Relaxed structures from a DFT study of a neutral Si atom on In's site in clean InN(10-10)

They can include metastable forms and reference structures, such as a clean host or a free molecule. Learned potentials proposed many of the starting structures, and made any amorphous part.

A slab (H16In79N80Si, net moment 0.7 μB), relaxed in r2SCAN+rVV10 with the first 48 atoms held:
176
Lattice="14.1508 0 0 0 11.4112 0 0 0 27.5" pbc="T T F"
H 0 5.147 6
H 3.538 5.147 6
H 7.075 5.147 6
H 10.613 5.147 6
H 0 10.852 6
H 3.538 10.852 6
H 7.075 10.852 6
H 10.613 10.852 6
H 0 2.487 6.701
H 3.538 2.487 6.701
H 7.075 2.487 6.701
H 10.613 2.487 6.701
H 0 8.193 6.701
H 3.538 8.193 6.701
H 7.075 8.193 6.701
H 10.613 8.193 6.701
In 0 0 7.658
In 3.538 0 7.658
In 7.075 0 7.658
In 10.613 0 7.658
N 0 2.165 7.658
N 3.538 2.165 7.658
N 7.075 2.165 7.658
N 10.613 2.165 7.658
In 0 5.706 7.658
In 3.538 5.706 7.658
In 7.075 5.706 7.658
In 10.613 5.706 7.658
N 0 7.87 7.658
N 3.538 7.87 7.658
N 7.075 7.87 7.658
N 10.613 7.87 7.658
In 1.769 2.853 8.68
In 5.307 2.853 8.68
In 8.844 2.853 8.68
In 12.382 2.853 8.68
N 1.769 5.018 8.68
N 5.307 5.018 8.68
N 8.844 5.018 8.68
N 12.382 5.018 8.68
In 1.769 8.558 8.68
In 5.307 8.558 8.68
In 8.844 8.558 8.68
In 12.382 8.558 8.68
N 1.769 10.723 8.68
N 5.307 10.723 8.68
N 8.844 10.723 8.68
N 12.382 10.723 8.68
N 1.762 2.14 10.702
N 5.307 2.141 10.703
N 8.851 2.14 10.702
N 12.382 2.14 10.705
In 1.764 5.673 10.719
In 5.307 5.673 10.719
In 8.849 5.673 10.719
In 12.382 5.672 10.72
N 1.765 7.847 10.704
N 5.307 7.847 10.704
N 8.848 7.847 10.704
N 12.382 7.847 10.705
In 1.765 11.377 10.72
In 5.307 11.377 10.72
In 8.848 11.377 10.72
In 12.382 11.376 10.722
In 3.532 2.832 11.728
In 7.081 2.832 11.728
In 10.616 2.83 11.743
In 14.148 2.83 11.743
N 3.535 4.995 11.749
N 7.078 4.995 11.749
In 3.535 8.537 11.735
In 7.078 8.537 11.735
In 10.615 8.537 11.743
In 14.149 8.537 11.743
N 10.616 4.994 11.759
N 14.148 4.994 11.759
N -0.001 10.7 11.761
N 3.536 10.7 11.753
N 7.077 10.7 11.753
N 10.614 10.7 11.761
N 3.527 2.14 13.771
N 7.087 2.141 13.771
N 10.618 2.139 13.79
N 14.146 2.139 13.79
In 3.529 5.682 13.785
In 7.084 5.682 13.785
In 10.62 5.679 13.798
In 14.144 5.679 13.798
N 3.533 7.848 13.78
N 7.08 7.848 13.78
N 10.615 7.846 13.788
N 14.149 7.846 13.788
In 3.533 11.385 13.79
In 7.08 11.385 13.79
In 10.616 11.382 13.802
In 14.148 11.382 13.802
In 5.307 2.84 14.749
In 1.764 2.832 14.797
In 8.85 2.832 14.797
In 12.382 2.834 14.815
N 1.765 4.994 14.815
N 5.307 5 14.795
N 8.848 4.994 14.815
N 12.382 4.996 14.837
In 1.767 8.545 14.8
In 5.307 8.543 14.783
In 8.846 8.545 14.8
In 12.382 8.538 14.811
N 1.771 10.707 14.827
N 5.307 10.702 14.806
N 8.842 10.707 14.827
N 12.382 10.701 14.829
N 5.307 2.131 16.796
In 5.307 5.698 16.834
N 5.307 7.862 16.843
N 1.773 2.131 16.864
N 8.841 2.131 16.864
N 12.382 2.14 16.874
In 1.751 5.689 16.859
In 8.862 5.689 16.859
In 12.382 5.671 16.895
N 12.382 7.84 16.864
N 1.772 7.857 16.856
N 8.841 7.857 16.856
In 1.769 11.368 16.885
In 5.307 11.372 16.853
In 8.844 11.368 16.885
In 12.382 11.377 16.883
In 0.006 2.858 17.847
In 3.556 2.874 17.75
In 7.057 2.874 17.75
In 10.607 2.858 17.847
N 3.537 5.015 17.841
N 7.076 5.015 17.841
In -0.001 8.548 17.849
In 10.614 8.548 17.849
In 3.542 8.56 17.838
In 7.071 8.56 17.838
N 0.008 5.011 17.908
N 10.605 5.011 17.908
N 0 10.704 17.895
N 3.55 10.724 17.907
N 7.063 10.724 17.907
N 10.613 10.704 17.895
N 0.054 2.122 19.94
N 10.559 2.122 19.94
N 3.817 2.202 19.945
N 6.796 2.202 19.946
In 3.531 5.628 19.948
In 7.082 5.628 19.948
N 3.558 7.779 19.934
N 7.055 7.779 19.934
In 0.015 5.656 20.036
In 10.598 5.655 20.036
N 0.02 7.821 19.951
N 10.593 7.821 19.951
In 0.003 11.375 20.004
In 3.595 11.403 20.013
In 7.018 11.403 20.013
In 10.611 11.375 20.004
Si 5.307 2.991 20.301
N 5.307 4.611 20.586
In 1.862 2.958 20.691
In 8.752 2.958 20.691
In 12.382 2.968 20.701
In 1.796 8.723 20.689
In 5.307 8.7 20.69
In 8.818 8.723 20.689
In 12.382 8.694 20.704
N 1.808 4.98 20.938
N 8.805 4.98 20.938
N 12.382 4.997 20.939
N 12.382 10.727 20.939
N 1.805 10.764 20.907
N 8.808 10.764 20.907
N 5.307 10.706 20.995

A slab (H16In79N80Si, net moment 0.6 μB), relaxed in r2SCAN+rVV10 with the first 48 atoms held:
176
Lattice="14.1508 0 0 0 11.4112 0 0 0 27.5" pbc="T T F"
H 0 5.147 6
H 3.538 5.147 6
H 7.075 5.147 6
H 10.613 5.147 6
H 0 10.852 6
H 3.538 10.852 6
H 7.075 10.852 6
H 10.613 10.852 6
H 0 2.487 6.701
H 3.538 2.487 6.701
H 7.075 2.487 6.701
H 10.613 2.487 6.701
H 0 8.193 6.701
H 3.538 8.193 6.701
H 7.075 8.193 6.701
H 10.613 8.193 6.701
In 0 0 7.658
In 3.538 0 7.658
In 7.075 0 7.658
In 10.613 0 7.658
N 0 2.165 7.658
N 3.538 2.165 7.658
N 7.075 2.165 7.658
N 10.613 2.165 7.658
In 0 5.706 7.658
In 3.538 5.706 7.658
In 7.075 5.706 7.658
In 10.613 5.706 7.658
N 0 7.87 7.658
N 3.538 7.87 7.658
N 7.075 7.87 7.658
N 10.613 7.87 7.658
In 1.769 2.853 8.68
In 5.307 2.853 8.68
In 8.844 2.853 8.68
In 12.382 2.853 8.68
N 1.769 5.018 8.68
N 5.307 5.018 8.68
N 8.844 5.018 8.68
N 12.382 5.018 8.68
In 1.769 8.558 8.68
In 5.307 8.558 8.68
In 8.844 8.558 8.68
In 12.382 8.558 8.68
N 1.769 10.723 8.68
N 5.307 10.723 8.68
N 8.844 10.723 8.68
N 12.382 10.723 8.68
N 1.768 2.14 10.702
N 5.308 2.14 10.702
N 8.845 2.138 10.701
N 12.381 2.138 10.701
In 1.767 5.672 10.72
In 5.308 5.672 10.72
In 8.845 5.672 10.72
In 12.382 5.672 10.72
N 1.767 7.847 10.703
N 5.308 7.847 10.703
N 8.844 7.846 10.704
N 12.382 7.846 10.704
In 1.768 11.377 10.72
In 5.308 11.377 10.72
In 8.842 11.375 10.722
In 12.384 11.375 10.722
In 3.538 2.833 11.73
In 7.078 2.83 11.734
In 10.613 2.83 11.734
In 14.148 2.83 11.734
In -0.001 8.536 11.739
In 3.538 8.537 11.733
In 7.076 8.536 11.739
In 10.613 8.534 11.739
N -0.001 4.994 11.758
N 3.538 4.995 11.753
N 7.076 4.994 11.758
N 10.613 4.994 11.757
N 0.003 10.7 11.765
N 3.538 10.701 11.757
N 7.072 10.7 11.765
N 10.613 10.697 11.753
N 3.538 2.145 13.775
N 7.08 2.136 13.775
N 10.613 2.136 13.774
N 14.146 2.136 13.775
In 3.538 5.68 13.79
In 7.08 5.68 13.797
In 10.613 5.676 13.798
In 14.146 5.68 13.797
N -0.001 7.848 13.786
N 3.538 7.846 13.776
N 7.077 7.848 13.786
N 10.613 7.843 13.783
In 0.004 11.381 13.806
In 3.538 11.392 13.791
In 7.071 11.381 13.806
In 10.613 11.382 13.791
In 1.763 2.842 14.775
In 5.313 2.842 14.775
In 8.849 2.831 14.792
In 12.377 2.831 14.792
N 1.769 5.004 14.819
N 5.306 5.004 14.819
N 8.845 4.994 14.824
N 12.382 4.994 14.824
In 1.771 8.538 14.79
In 5.305 8.537 14.79
In 8.847 8.538 14.801
In 12.379 8.538 14.801
N 1.785 10.701 14.839
N 5.29 10.701 14.839
N 8.847 10.699 14.82
N 12.38 10.699 14.82
N 1.749 2.136 16.822
N 5.327 2.136 16.822
N 8.849 2.135 16.842
N 12.377 2.135 16.842
In 1.78 5.675 16.874
In 5.296 5.675 16.874
In 8.852 5.667 16.88
In 12.374 5.667 16.88
N 8.852 7.836 16.854
N 12.374 7.836 16.855
N 1.788 7.858 16.851
N 5.287 7.858 16.851
In 1.758 11.388 16.88
In 5.317 11.388 16.88
In 8.856 11.377 16.872
In 12.37 11.377 16.872
In 3.538 2.814 17.763
In 10.613 2.838 17.841
In 7.087 2.876 17.805
In 14.14 2.876 17.805
In 7.079 8.525 17.824
In 14.147 8.525 17.825
In 3.538 8.588 17.828
In 10.613 8.558 17.843
N 0.007 5.029 17.895
N 3.538 4.962 17.886
N 7.069 5.029 17.895
N 10.613 4.994 17.904
N 7.079 10.676 17.852
N 10.613 10.713 17.914
N 14.147 10.676 17.852
N 3.538 10.812 18.034
N 3.538 1.782 19.786
Si 3.538 11.377 19.763
N 7.095 2.105 19.877
N 10.613 2.114 19.94
N 14.131 2.105 19.877
N 3.538 7.78 19.898
N 10.613 7.832 19.938
In 0.04 11.383 19.92
In 7.035 11.383 19.921
In 0.045 5.645 20.032
In 3.538 5.622 20.005
In 7.03 5.645 20.032
In 10.613 5.671 20.019
N 0.057 7.835 19.957
N 7.018 7.835 19.956
In 10.613 11.368 20.039
N 2.06 10.843 20.512
N 5.016 10.843 20.512
In 1.823 2.835 20.594
In 5.252 2.836 20.594
In 1.827 8.786 20.597
In 5.248 8.786 20.596
In 8.836 3.002 20.69
In 12.39 3.002 20.69
In 8.826 8.686 20.698
In 12.4 8.686 20.698
N 1.802 4.851 20.892
N 5.274 4.852 20.893
N 8.828 5.031 20.94
N 12.398 5.031 20.94
N 8.776 10.723 20.918
N 12.45 10.722 20.918

A slab (H16In79N80Si, net moment 0.4 μB), relaxed in r2SCAN+rVV10 with the first 48 atoms held:
176
Lattice="14.1508 0 0 0 11.4112 0 0 0 27.5" pbc="T T F"
H 0 5.147 6
H 3.538 5.147 6
H 7.075 5.147 6
H 10.613 5.147 6
H 0 10.852 6
H 3.538 10.852 6
H 7.075 10.852 6
H 10.613 10.852 6
H 0 2.487 6.701
H 3.538 2.487 6.701
H 7.075 2.487 6.701
H 10.613 2.487 6.701
H 0 8.193 6.701
H 3.538 8.193 6.701
H 7.075 8.193 6.701
H 10.613 8.193 6.701
In 0 0 7.658
In 3.538 0 7.658
In 7.075 0 7.658
In 10.613 0 7.658
N 0 2.165 7.658
N 3.538 2.165 7.658
N 7.075 2.165 7.658
N 10.613 2.165 7.658
In 0 5.706 7.658
In 3.538 5.706 7.658
In 7.075 5.706 7.658
In 10.613 5.706 7.658
N 0 7.87 7.658
N 3.538 7.87 7.658
N 7.075 7.87 7.658
N 10.613 7.87 7.658
In 1.769 2.853 8.68
In 5.307 2.853 8.68
In 8.844 2.853 8.68
In 12.382 2.853 8.68
N 1.769 5.018 8.68
N 5.307 5.018 8.68
N 8.844 5.018 8.68
N 12.382 5.018 8.68
In 1.769 8.558 8.68
In 5.307 8.558 8.68
In 8.844 8.558 8.68
In 12.382 8.558 8.68
N 1.769 10.723 8.68
N 5.307 10.723 8.68
N 8.844 10.723 8.68
N 12.382 10.723 8.68
N 1.767 2.141 10.703
N 5.308 2.141 10.703
N 8.836 2.144 10.712
N 12.391 2.144 10.712
In 1.765 5.672 10.718
In 5.31 5.672 10.718
In 8.843 5.67 10.721
In 12.383 5.67 10.721
N 1.767 7.846 10.702
N 5.309 7.846 10.702
N 8.842 7.846 10.703
N 12.384 7.846 10.703
In 1.768 11.379 10.717
In 5.308 11.379 10.717
In 8.843 11.379 10.719
In 12.383 11.379 10.719
In 3.538 2.835 11.727
In 10.613 2.833 11.735
N 3.538 4.997 11.749
In 0 8.54 11.737
In 3.538 8.536 11.729
In 7.075 8.54 11.737
In 10.613 8.537 11.735
N 3.538 10.697 11.745
N 10.613 10.7 11.749
In 0.009 2.83 11.756
In 7.066 2.83 11.756
N 0.001 4.992 11.759
N 7.074 4.992 11.759
N 10.613 4.995 11.754
N 0.002 10.704 11.757
N 7.073 10.704 11.757
N 0.035 2.142 13.819
N 3.538 2.122 13.761
N 7.04 2.142 13.819
N 10.613 2.141 13.78
In 0.002 5.684 13.795
In 3.538 5.696 13.779
In 7.073 5.684 13.795
In 10.613 5.68 13.793
N 10.613 7.845 13.777
N 0.007 7.85 13.781
N 3.538 7.861 13.777
N 7.069 7.85 13.781
In 0.002 11.382 13.796
In 3.538 11.37 13.78
In 7.073 11.382 13.796
In 10.613 11.383 13.788
In 1.817 2.842 14.808
In 5.258 2.842 14.808
In 8.839 2.84 14.786
In 12.387 2.84 14.786
N 1.778 4.992 14.802
N 5.298 4.992 14.802
N 8.841 4.999 14.813
N 12.385 4.999 14.813
In 1.77 8.538 14.805
In 5.305 8.538 14.805
In 8.844 8.537 14.792
In 12.382 8.537 14.792
N 1.773 10.715 14.828
N 5.303 10.715 14.828
N 8.845 10.699 14.806
N 12.381 10.699 14.806
N 8.804 2.136 16.833
N 12.422 2.136 16.833
N 1.785 7.769 16.838
N 5.291 7.769 16.838
N 8.835 7.845 16.845
N 12.392 7.845 16.845
In 1.807 0.016 16.864
In 5.269 0.016 16.864
In 1.794 5.6 16.865
In 5.282 5.6 16.865
In 8.838 5.672 16.87
In 12.388 5.672 16.87
In 8.839 11.372 16.858
In 12.388 11.372 16.858
N 2.051 2.249 16.951
N 5.025 2.249 16.951
In 0.056 2.847 17.789
In 7.02 2.847 17.789
In 10.613 2.839 17.803
Si 3.538 2.857 17.752
N 3.538 4.638 17.813
In 0.025 8.55 17.806
In 3.538 8.531 17.792
In 7.051 8.55 17.806
In 10.613 8.556 17.818
N 0.034 10.723 17.842
N 3.538 10.66 17.825
N 7.042 10.723 17.842
N 0.014 4.991 17.874
N 7.062 4.991 17.874
N 10.613 4.994 17.869
N 10.613 10.715 17.87
N 3.538 2.213 19.441
In 3.538 0.025 19.866
N -0.001 2.106 19.853
N 7.077 2.106 19.853
N 10.613 2.121 19.892
N 0.026 7.841 19.905
N 3.538 7.796 19.871
N 7.05 7.841 19.905
N 10.613 7.822 19.903
In 3.538 5.642 19.968
In 0.008 5.683 19.998
In 7.068 5.683 19.998
In 10.613 5.668 19.991
In 7.084 11.371 19.97
In 10.613 11.377 19.993
In 14.142 11.371 19.97
In 1.794 2.986 20.501
In 5.281 2.986 20.501
In 8.835 3.001 20.648
In 12.391 3.001 20.648
In 1.796 8.746 20.648
In 5.279 8.746 20.648
In 8.84 8.694 20.671
In 12.386 8.694 20.671
N 1.786 4.983 20.892
N 5.29 4.983 20.892
N 8.836 5.024 20.919
N 12.39 5.024 20.919
N 8.839 10.721 20.915
N 12.387 10.721 20.915
N 1.804 10.785 20.863
N 5.271 10.785 20.863

A slab (H16In79N80Si, net moment 0.3 μB), relaxed in r2SCAN+rVV10 with the first 48 atoms held:
176
Lattice="14.1508 0 0 0 11.4112 0 0 0 27.5" pbc="T T F"
H 0 5.147 6
H 3.538 5.147 6
H 7.075 5.147 6
H 10.613 5.147 6
H 0 10.852 6
H 3.538 10.852 6
H 7.075 10.852 6
H 10.613 10.852 6
H 0 2.487 6.701
H 3.538 2.487 6.701
H 7.075 2.487 6.701
H 10.613 2.487 6.701
H 0 8.193 6.701
H 3.538 8.193 6.701
H 7.075 8.193 6.701
H 10.613 8.193 6.701
In 0 0 7.658
In 3.538 0 7.658
In 7.075 0 7.658
In 10.613 0 7.658
N 0 2.165 7.658
N 3.538 2.165 7.658
N 7.075 2.165 7.658
N 10.613 2.165 7.658
In 0 5.706 7.658
In 3.538 5.706 7.658
In 7.075 5.706 7.658
In 10.613 5.706 7.658
N 0 7.87 7.658
N 3.538 7.87 7.658
N 7.075 7.87 7.658
N 10.613 7.87 7.658
In 1.769 2.853 8.68
In 5.307 2.853 8.68
In 8.844 2.853 8.68
In 12.382 2.853 8.68
N 1.769 5.018 8.68
N 5.307 5.018 8.68
N 8.844 5.018 8.68
N 12.382 5.018 8.68
In 1.769 8.558 8.68
In 5.307 8.558 8.68
In 8.844 8.558 8.68
In 12.382 8.558 8.68
N 1.769 10.723 8.68
N 5.307 10.723 8.68
N 8.844 10.723 8.68
N 12.382 10.723 8.68
N 1.767 2.141 10.703
N 5.308 2.141 10.703
N 8.836 2.144 10.712
N 12.391 2.144 10.712
In 1.765 5.672 10.718
In 5.31 5.672 10.718
In 8.843 5.67 10.721
In 12.383 5.67 10.721
N 1.767 7.846 10.702
N 5.309 7.846 10.702
N 8.842 7.846 10.703
N 12.384 7.846 10.703
In 1.768 11.379 10.717
In 5.308 11.379 10.717
In 8.843 11.379 10.719
In 12.383 11.379 10.719
In 3.538 2.834 11.727
In 10.613 2.833 11.735
N 3.538 4.997 11.749
In 0 8.539 11.737
In 3.538 8.536 11.729
In 7.075 8.539 11.737
In 10.613 8.536 11.735
N 3.538 10.697 11.745
N 10.613 10.7 11.749
In 0.009 2.829 11.756
In 7.066 2.829 11.756
N 0.001 4.992 11.759
N 7.074 4.992 11.759
N 10.613 4.995 11.754
N 0.002 10.704 11.757
N 7.073 10.704 11.757
N 0.035 2.142 13.819
N 3.538 2.122 13.761
N 7.04 2.142 13.819
N 10.613 2.141 13.78
In 0.002 5.684 13.795
In 3.538 5.696 13.779
In 7.073 5.684 13.795
In 10.613 5.68 13.793
N 10.613 7.845 13.777
N 0.007 7.85 13.781
N 3.538 7.861 13.777
N 7.069 7.85 13.781
In 0.002 11.382 13.796
In 3.538 11.37 13.78
In 7.074 11.382 13.796
In 10.613 11.383 13.788
In 1.817 2.842 14.808
In 5.258 2.842 14.808
In 8.839 2.84 14.786
In 12.387 2.84 14.786
N 1.778 4.992 14.802
N 5.298 4.992 14.802
N 8.841 4.999 14.813
N 12.385 4.999 14.813
In 1.77 8.538 14.805
In 5.305 8.538 14.805
In 8.844 8.537 14.792
In 12.382 8.537 14.792
N 1.773 10.714 14.828
N 5.303 10.714 14.828
N 8.845 10.698 14.805
N 12.381 10.698 14.805
N 8.804 2.136 16.834
N 12.422 2.136 16.834
N 1.785 7.769 16.838
N 5.291 7.769 16.838
N 8.835 7.845 16.846
N 12.392 7.845 16.846
In 1.806 0.016 16.864
In 5.269 0.016 16.864
In 1.794 5.6 16.865
In 5.281 5.6 16.865
In 8.838 5.672 16.87
In 12.388 5.672 16.87
In 8.839 11.371 16.858
In 12.388 11.371 16.858
N 2.051 2.249 16.951
N 5.025 2.249 16.951
In 0.056 2.847 17.79
In 7.02 2.847 17.79
In 10.613 2.839 17.803
Si 3.538 2.857 17.752
N 3.538 4.638 17.812
In 0.025 8.55 17.806
In 3.538 8.532 17.792
In 7.051 8.55 17.806
In 10.613 8.556 17.818
N 0.034 10.723 17.842
N 3.538 10.66 17.825
N 7.042 10.723 17.842
N 0.014 4.991 17.874
N 7.062 4.991 17.874
N 10.613 4.994 17.869
N 10.613 10.715 17.87
N 3.538 2.213 19.44
In 3.538 0.025 19.866
N -0.001 2.106 19.854
N 7.077 2.106 19.854
N 10.613 2.121 19.892
N 0.026 7.84 19.906
N 3.538 7.795 19.871
N 7.05 7.84 19.906
N 10.613 7.821 19.903
In 3.538 5.642 19.968
In 0.008 5.683 19.998
In 7.068 5.683 19.998
In 10.613 5.667 19.992
In 7.084 11.371 19.97
In 10.613 11.377 19.993
In 14.142 11.371 19.97
In 1.795 2.985 20.502
In 5.281 2.985 20.502
In 8.835 3.001 20.648
In 12.391 3 20.648
In 1.796 8.746 20.647
In 5.279 8.746 20.647
In 8.84 8.693 20.671
In 12.386 8.694 20.671
N 1.785 4.983 20.892
N 5.29 4.983 20.892
N 8.836 5.023 20.919
N 12.39 5.023 20.919
N 8.839 10.721 20.915
N 12.387 10.721 20.915
N 1.805 10.785 20.863
N 5.271 10.785 20.863

A slab (H16In79N80Si), relaxed in r2SCAN+rVV10 with the first 48 atoms held:
176
Lattice="14.1508 0 0 0 11.4112 0 0 0 27.5" pbc="T T F"
H 0 5.147 6
H 3.538 5.147 6
H 7.075 5.147 6
H 10.613 5.147 6
H 0 10.852 6
H 3.538 10.852 6
H 7.075 10.852 6
H 10.613 10.852 6
H 0 2.487 6.701
H 3.538 2.487 6.701
H 7.075 2.487 6.701
H 10.613 2.487 6.701
H 0 8.193 6.701
H 3.538 8.193 6.701
H 7.075 8.193 6.701
H 10.613 8.193 6.701
In 0 0 7.658
In 3.538 0 7.658
In 7.075 0 7.658
In 10.613 0 7.658
N 0 2.165 7.658
N 3.538 2.165 7.658
N 7.075 2.165 7.658
N 10.613 2.165 7.658
In 0 5.706 7.658
In 3.538 5.706 7.658
In 7.075 5.706 7.658
In 10.613 5.706 7.658
N 0 7.87 7.658
N 3.538 7.87 7.658
N 7.075 7.87 7.658
N 10.613 7.87 7.658
In 1.769 2.853 8.68
In 5.307 2.853 8.68
In 8.844 2.853 8.68
In 12.382 2.853 8.68
N 1.769 5.018 8.68
N 5.307 5.018 8.68
N 8.844 5.018 8.68
N 12.382 5.018 8.68
In 1.769 8.558 8.68
In 5.307 8.558 8.68
In 8.844 8.558 8.68
In 12.382 8.558 8.68
N 1.769 10.723 8.68
N 5.307 10.723 8.68
N 8.844 10.723 8.68
N 12.382 10.723 8.68
N 1.776 2.135 10.701
N 5.307 2.141 10.702
N 8.837 2.135 10.701
N 12.382 2.137 10.699
In 1.771 5.673 10.719
In 5.307 5.672 10.717
In 8.842 5.673 10.719
In 12.382 5.67 10.718
N 1.776 7.849 10.704
N 5.307 7.845 10.699
N 8.837 7.849 10.704
N 12.382 7.844 10.7
In 1.786 11.372 10.73
In 5.307 11.381 10.722
In 8.828 11.372 10.73
In 12.382 11.376 10.719
In 0.002 2.827 11.728
In 3.54 2.833 11.735
In 7.074 2.833 11.735
In 10.611 2.827 11.728
N 0.002 4.99 11.746
N 10.611 4.99 11.746
In 0.001 8.537 11.729
In 3.544 8.535 11.738
In 7.069 8.535 11.738
In 10.612 8.537 11.729
N 0.007 10.698 11.746
N 10.607 10.698 11.746
N 3.54 4.997 11.757
N 7.073 4.997 11.757
N 3.562 10.701 11.8
N 7.051 10.701 11.8
N 0.005 2.136 13.769
N 3.536 2.129 13.774
N 7.077 2.129 13.774
N 10.608 2.136 13.769
In 0 5.673 13.784
In 3.555 5.677 13.796
In 7.058 5.677 13.796
In 10.614 5.673 13.784
N 0.002 7.838 13.767
N 10.611 7.838 13.767
N 3.566 7.859 13.786
N 7.047 7.859 13.785
In 0.006 11.382 13.784
In 3.551 11.387 13.841
In 7.062 11.387 13.841
In 10.607 11.382 13.784
In 1.767 2.845 14.779
In 5.307 2.768 14.795
In 8.846 2.845 14.779
In 12.382 2.828 14.779
N 5.307 4.926 14.813
N 1.776 5.006 14.804
N 8.837 5.006 14.804
N 12.382 4.988 14.8
In 1.769 8.52 14.779
In 8.845 8.52 14.779
In 12.382 8.536 14.775
In 5.307 8.585 14.817
N 1.776 10.679 14.797
N 8.838 10.679 14.797
N 12.382 10.696 14.788
N 5.306 10.807 15.096
N 5.307 1.786 16.801
N 1.778 2.119 16.818
N 8.835 2.119 16.818
N 12.382 2.129 16.826
In 5.307 5.652 16.846
N 5.307 7.798 16.807
N 12.382 7.841 16.822
N 1.805 7.856 16.84
N 8.808 7.856 16.84
In 1.832 11.374 16.83
Si 5.307 11.387 16.803
In 8.781 11.374 16.83
In 12.382 11.371 16.84
In 1.792 5.667 16.865
In 8.821 5.667 16.865
In 12.382 5.669 16.854
N 3.835 10.817 17.644
N 6.778 10.816 17.644
In 0.006 2.847 17.795
In 3.574 2.761 17.775
In 7.039 2.761 17.775
In 10.607 2.847 17.795
N 3.561 4.914 17.835
N 7.052 4.914 17.835
In 0.007 8.547 17.794
In 10.606 8.547 17.794
In 3.588 8.611 17.761
In 7.025 8.611 17.761
N 0.042 10.706 17.819
N 10.571 10.706 17.819
N 0.01 5.003 17.855
N 10.604 5.003 17.855
N 3.553 7.823 19.818
N 7.061 7.823 19.818
N 0.004 2.12 19.88
N 3.563 2.114 19.871
N 7.05 2.115 19.871
N 10.609 2.121 19.88
In 3.541 5.661 19.937
In 7.072 5.661 19.937
N 10.62 7.815 19.881
N 14.144 7.815 19.881
In 0.002 11.381 19.934
In 3.61 11.382 19.898
In 7.003 11.382 19.898
In 10.611 11.381 19.934
In 10.616 5.66 19.982
In 14.148 5.66 19.982
In 1.782 2.99 20.633
In 8.831 2.99 20.633
In 1.78 8.677 20.604
In 8.833 8.677 20.604
In 5.307 3.028 20.666
In 12.382 2.986 20.658
In 5.307 8.661 20.659
In 12.382 8.7 20.652
N 1.82 10.711 20.733
N 8.793 10.711 20.733
N 1.783 5.017 20.89
N 8.83 5.017 20.89
N 12.382 5.011 20.919
N 5.307 5.055 20.911
N 5.307 10.689 20.904
N 12.382 10.732 20.867
